Relaxed crystal structures

BaGa2SiSe6 (P1), relaxed in HSE06:
{"group": "P1", "cell": {"a": 6.486, "b": 6.58, "c": 6.757, "alpha": 98.85, "beta": 104.22, "gamma": 97.94}, "sites": [["Ba", "1a", 0, 0, 0], ["Ga", "1a", 0.5398, 0.4039, 0.8461], ["Ga", "1a", 0.7984, 0.5451, 0.4363], ["Si", "1a", 0.3812, 0.8353, 0.5788], ["Se", "1a", 0.1225, 0.6162, 0.3145], ["Se", "1a", 0.2494, 0.1397, 0.6028], ["Se", "1a", 0.4393, 0.7477, 0.8977], ["Se", "1a", 0.5824, 0.2687, 0.1602], ["Se", "1a", 0.694, 0.8858, 0.4853], ["Se", "1a", 0.8835, 0.4585, 0.7754]]}

BaAl2SiS6 (P1), relaxed in HSE06:
{"group": "P1", "cell": {"a": 6.166, "b": 6.244, "c": 6.423, "alpha": 99.22, "beta": 104.12, "gamma": 98.14}, "sites": [["Ba", "1a", 0, 0, 0], ["Al", "1a", 0.5258, 0.3893, 0.8294], ["Al", "1a", 0.7855, 0.5288, 0.4219], ["Si", "1a", 0.369, 0.8163, 0.5625], ["S", "1a", 0.1067, 0.5993, 0.3066], ["S", "1a", 0.2461, 0.1199, 0.5893], ["S", "1a", 0.4224, 0.7254, 0.8729], ["S", "1a", 0.5673, 0.2656, 0.1416], ["S", "1a", 0.6764, 0.8605, 0.4703], ["S", "1a", 0.8583, 0.4375, 0.7509]]}

BaGa2GeS6 (P1), no spin, relaxed in HSE06:
{"group": "P1", "cell": {"a": 12.581, "b": 6.352, "c": 6.346, "alpha": 100.9, "beta": 100.68, "gamma": 99.62}, "sites": [["Ba", "1a", 0, 0, 0], ["Ba", "1a", 0.5022, 0.0038, 0.0033], ["Ga", "1a", 0.098, 0.4655, 0.6016], ["Ge", "1a", 0.5973, 0.4495, 0.5988], ["Ga", "1a", 0.2308, 0.6019, 0.1811], ["Ga", "1a", 0.7393, 0.5905, 0.1877], ["Ge", "1a", 0.3052, 0.1755, 0.4496], ["Ga", "1a", 0.8107, 0.1806, 0.4555], ["S", "1a", 0.0653, 0.5397, 0.2651], ["S", "1a", 0.5687, 0.5475, 0.2801], ["S", "1a", 0.1466, 0.1259, 0.5475], ["S", "1a", 0.6402, 0.1254, 0.5514], ["S", "1a", 0.2179, 0.7298, 0.871], ["S", "1a", 0.7005, 0.7205, 0.8687], ["S", "1a", 0.2873, 0.2708, 0.1306], ["S", "1a", 0.7744, 0.2524, 0.1171], ["S", "1a", 0.3718, 0.8719, 0.4177], ["S", "1a", 0.8734, 0.863, 0.4104], ["S", "1a", 0.4388, 0.4097, 0.7214], ["S", "1a", 0.9422, 0.4061, 0.7334]]}

BaGa2SiS6 (P1), no spin, relaxed in HSE06:
{"group": "P1", "cell": {"a": 12.473, "b": 6.329, "c": 6.3, "alpha": 101.26, "beta": 100.53, "gamma": 99.23}, "sites": [["Ba", "1a", 0, 0, 0], ["Ba", "1a", 0.4986, 0.0141, -0.0027], ["Ga", "1a", 0.0985, 0.4678, 0.603], ["Si", "1a", 0.5916, 0.4518, 0.5969], ["Ga", "1a", 0.2302, 0.6075, 0.1852], ["Ga", "1a", 0.7353, 0.5926, 0.1864], ["Si", "1a", 0.3061, 0.1807, 0.4473], ["Ga", "1a", 0.8082, 0.1869, 0.4565], ["S", "1a", 0.063, 0.5414, 0.2656], ["S", "1a", 0.5665, 0.5529, 0.293], ["S", "1a", 0.155, 0.1332, 0.5502], ["S", "1a", 0.6367, 0.1422, 0.5564], ["S", "1a", 0.2175, 0.7348, 0.8735], ["S", "1a", 0.6914, 0.7119, 0.8591], ["S", "1a", 0.2883, 0.2736, 0.1403], ["S", "1a", 0.7718, 0.2536, 0.1149], ["S", "1a", 0.3693, 0.886, 0.4202], ["S", "1a", 0.871, 0.8664, 0.4078], ["S", "1a", 0.4353, 0.4114, 0.7067], ["S", "1a", 0.9418, 0.4089, 0.7361]]}

BaAl2GeS6 (P1), relaxed in HSE06:
{"group": "P1", "cell": {"a": 6.249, "b": 6.278, "c": 6.404, "alpha": 99.52, "beta": 102.45, "gamma": 99.32}, "sites": [["Ba", "1a", 0, 0, 0], ["Al", "1a", 0.2038, 0.4743, 0.5831], ["Al", "1a", 0.4643, 0.6116, 0.1683], ["Ge", "1a", 0.6186, 0.1885, 0.4413], ["S", "1a", 0.1366, 0.5621, 0.2546], ["S", "1a", 0.2966, 0.139, 0.5336], ["S", "1a", 0.425, 0.7373, 0.8584], ["S", "1a", 0.5665, 0.2801, 0.118], ["S", "1a", 0.7444, 0.8757, 0.4061], ["S", "1a", 0.8885, 0.4102, 0.7084]]}
